Relaxed crystal structures

Y2FeS4 (R-3m), relaxed in r2SCAN+rVV10:
{"group": "R-3m", "cell": {"a": 3.885, "c": 36.183}, "sites": [["Y", "6c", 0, 0, 0.0882], ["Fe", "3a", 0, 0, 0], ["S", "6c", 0, 0, 0.2095], ["S", "6c", 0, 0, 0.3698]]}

Y2FeS4 (Fd-3m), relaxed in r2SCAN+rVV10:
{"group": "Fd-3m", "origin": 2, "cell": {"a": 10.945}, "sites": [["Fe", "8a", 0.125, 0.125, 0.125], ["Y", "16d", 0.5, 0.5, 0.5], ["S", "32e", 0.251, 0.251, 0.251]]}

Y2FeS4 (Cmc21), relaxed in r2SCAN+rVV10:
{"group": "Cmc2_1", "cell": {"a": 3.791, "b": 12.018, "c": 12.689}, "sites": [["Y", "4a", 0, 0.378, 0.238], ["Y", "4a", 0, 0.1331, 0.4451], ["Fe", "4a", 0, 0.1254, 0.0775], ["S", "4a", 0, 0.0413, 0.2525], ["S", "4a", 0, 0.4943, 0.0312], ["S", "4a", 0, 0.756, 0.1284], ["S", "4a", 0, 0.7918, 0.3922]]}

Y2FeS4 (Pbam), relaxed in r2SCAN+rVV10:
{"group": "Pbam", "cell": {"a": 6.74, "b": 10.809, "c": 3.968}, "sites": [["Fe", "2a", 0, 0, 0], ["Y", "4h", 0.0955, 0.3236, 0.5], ["S", "4h", 0.2424, 0.0528, 0.5], ["S", "4g", 0.3791, 0.2941, 0]]}

Y2FeS4 (Pnma), relaxed in r2SCAN+rVV10:
{"group": "Pnma", "cell": {"a": 12.255, "b": 3.793, "c": 12.446}, "sites": [["Y", "4c", 0.108, 0.25, 0.588], ["Y", "4c", 0.1279, 0.75, 0.905], ["Fe", "4c", 0.1393, 0.25, 0.2], ["S", "4c", 0.9668, 0.25, 0.8843], ["S", "4c", 0.2267, 0.25, 0.7678], ["S", "4c", 0.2433, 0.25, 0.0302], ["S", "4c", 0.0408, 0.25, 0.3731]]}

Y2FeS4 (P-1), relaxed in r2SCAN+rVV10:
{"group": "P-1", "cell": {"a": 3.849, "b": 7.305, "c": 50.714, "alpha": 89.72, "beta": 89.96, "gamma": 89.33}, "sites": [["Y", "2i", 0.2444, 0.2403, 0.3133], ["Y", "2i", 0.247, 0.132, 0.2382], ["Y", "2i", 0.2477, 0.6316, 0.2109], ["Y", "2i", 0.2488, 0.1462, 0.6384], ["Y", "2i", 0.2497, 0.1412, 0.9388], ["Y", "2i", 0.2499, 0.6421, 0.9116], ["Y", "2i", 0.2504, 0.7621, 0.137], ["Y", "2i", 0.2514, 0.2665, 0.0127], ["Y", "2i", 0.2522, 0.2752, 0.714], ["Y", "2i", 0.2527, 0.7727, 0.8377], ["Fe", "2i", 0.2174, 0.5789, 0.6265], ["Fe", "2i", 0.2471, 0.3753, 0.4485], ["Fe", "2i", 0.2486, 0.8753, 0.548], ["Fe", "2i", 0.2502, 0.3727, 0.5498], ["Fe", "2i", 0.25, 0.879, 0.4479], ["S", "2i", 0.2149, 0.1514, 0.3684], ["S", "2i", 0.2466, 0.3729, 0.1293], ["S", "2i", 0.2475, 0.8767, 0.0203], ["S", "2i", 0.2483, 0.8624, 0.3207], ["S", "2i", 0.2493, 0.0033, 0.1818], ["S", "2i", 0.2486, 0.1169, 0.5762], ["S", "2i", 0.2489, 0.3836, 0.83], ["S", "2i", 0.2495, 0.5001, 0.2671], ["S", "2i", 0.2497, 0.6272, 0.4745], ["S", "2i", 0.251, 0.5105, 0.9678], ["S", "2i", 0.2514, 0.8897, 0.7208], ["S", "2i", 0.2517, 0.0136, 0.8825], ["S", "2i", 0.2515, 0.1255, 0.4756], ["S", "2i", 0.2524, 0.6285, 0.5755], ["S", "2i", 0.2531, 0.1496, 0.0653], ["S", "2i", 0.2529, 0.649, 0.0844], ["S", "2i", 0.2553, 0.1586, 0.7663], ["S", "2i", 0.2554, 0.6596, 0.785], ["S", "2i", 0.258, 0.5255, 0.6716], ["S", "2i", 0.2604, 0.622, 0.3824]]}

Y2FeS4 (Cm), relaxed in r2SCAN+rVV10:
{"group": "Cm", "cell": {"a": 83.385, "b": 3.898, "c": 7.289, "beta": 92.49}, "sites": [["Y", "2a", 0.0076, 0.5, 0.737], ["S", "2a", 0.012, 0.5, 0.1301], ["S", "2a", 0.0194, 0, 0.5204], ["Y", "2a", 0.0369, 0, 0.1595], ["S", "2a", 0.0395, 0.5, 0.8689], ["S", "2a", 0.0509, 0.5, 0.3746], ["Y", "2a", 0.0535, 0, 0.6678], ["S", "2a", 0.071, 0, 0.046], ["S", "2a", 0.0784, 0.5, 0.6631], ["Y", "2a", 0.0828, 0.5, 0.2744], ["Y", "2a", 0.0983, 0, 0.8172], ["S", "2a", 0.1028, 0, 0.4283], ["S", "2a", 0.1101, 0.5, 0.0456], ["Y", "2a", 0.1275, 0.5, 0.4218], ["S", "2a", 0.1303, 0, 0.7161], ["S", "2a", 0.1415, 0, 0.2173], ["Y", "2a", 0.145, 0.5, 0.9264], ["S", "2a", 0.1615, 0.5, 0.5806], ["S", "2a", 0.1701, 0, 0.9599], ["Y", "2a", 0.1722, 0, 0.362], ["Y", "2a", 0.1911, 0.5, 0.8331], ["S", "2a", 0.1915, 0.5, 0.23], ["S", "2a", 0.2018, 0, 0.606], ["Y", "2a", 0.2145, 0, 0.2566], ["S", "2a", 0.2223, 0.5, 1.0225], ["S", "2a", 0.2491, 0, 0.3337], ["S", "2a", 0.2493, 0, 0.8225], ["Fe", "2a", 0.2663, 0, 0.5894], ["Fe", "2a", 0.2651, 0, 0.083], ["Fe", "2a", 0.2636, 0.5, 0.3381], ["Fe", "2a", 0.2634, 0.5, 0.8332], ["S", "2a", 0.2804, 0.5, 0.5933], ["S", "2a", 0.2796, 0.5, 0.0941], ["S", "2a", 0.3109, 0, 0.3596], ["S", "2a", 0.3101, 0, 0.8595], ["Fe", "2a", 0.3267, 0, 0.6202], ["Fe", "2a", 0.3271, 0, 0.1155], ["Fe", "2a", 0.3254, 0.5, 0.3632], ["Fe", "2a", 0.3241, 0.5, 0.869], ["S", "2a", 0.3412, 0.5, 0.6301], ["S", "2a", 0.3411, 0.5, 0.1187], ["Y", "2a", 0.9921, 0, 0.2644], ["S", "2a", 0.9876, 0, 0.871], ["S", "2a", 0.9803, 0.5, 0.4811], ["Y", "2a", 0.9629, 0.5, 0.8399], ["S", "2a", 0.9601, 0, 0.1315], ["S", "2a", 0.9489, 0, 0.6216], ["Y", "2a", 0.9454, 0.5, 0.3271], ["S", "2a", 0.9289, 0.5, 0.9649], ["S", "2a", 0.9203, 0, 0.3357], ["Y", "2a", 0.9182, 0, 0.7357], ["Y", "2a", 0.8993, 0.5, 0.1879], ["S", "2a", 0.8989, 0.5, 0.5845], ["S", "2a", 0.8886, 0, 0.9502], ["Y", "2a", 0.8759, 0, 0.5881], ["S", "2a", 0.8681, 0.5, 0.3462]]}

Y2FeS4 (P-1), relaxed in r2SCAN+rVV10:
{"group": "P-1", "cell": {"a": 3.876, "b": 10.582, "c": 22.122, "alpha": 95.95, "beta": 94.83, "gamma": 90.04}, "sites": [["Y", "2i", 0.0965, 0.4132, 0.1702], ["Y", "2i", 0.1287, 0.7677, 0.2613], ["Y", "2i", 0.2491, 0.3097, 0.4971], ["Y", "2i", 0.2923, 0.01, 0.5868], ["Y", "2i", 0.3211, 0.5164, 0.6508], ["Y", "2i", 0.3582, 0.8517, 0.7295], ["Fe", "2i", 0.0286, 0.2364, 0.9657], ["Fe", "2i", 0.4094, 0.7338, 0.9469], ["Fe", "2i", 0.463, 0.2204, 0.8797], ["S", "2i", 0.0398, 0.6656, 0.1227], ["S", "2i", 0.0924, 0.3832, 0.0457], ["S", "2i", 0.1504, 0.3328, 0.2854], ["S", "2i", 0.1659, 0.0136, 0.3265], ["S", "2i", 0.2207, 0.5341, 0.4383], ["S", "2i", 0.2368, 0.8721, 0.4741], ["S", "2i", 0.2946, 0.745, 0.5948], ["S", "2i", 0.3239, 0.2557, 0.6459], ["S", "2i", 0.3774, 0.4354, 0.7677], ["S", "2i", 0.3985, 0.0906, 0.7924], ["S", "2i", 0.4046, 0.7717, 0.8451], ["S", "2i", 0.4668, 0.8769, 0.0329]]}
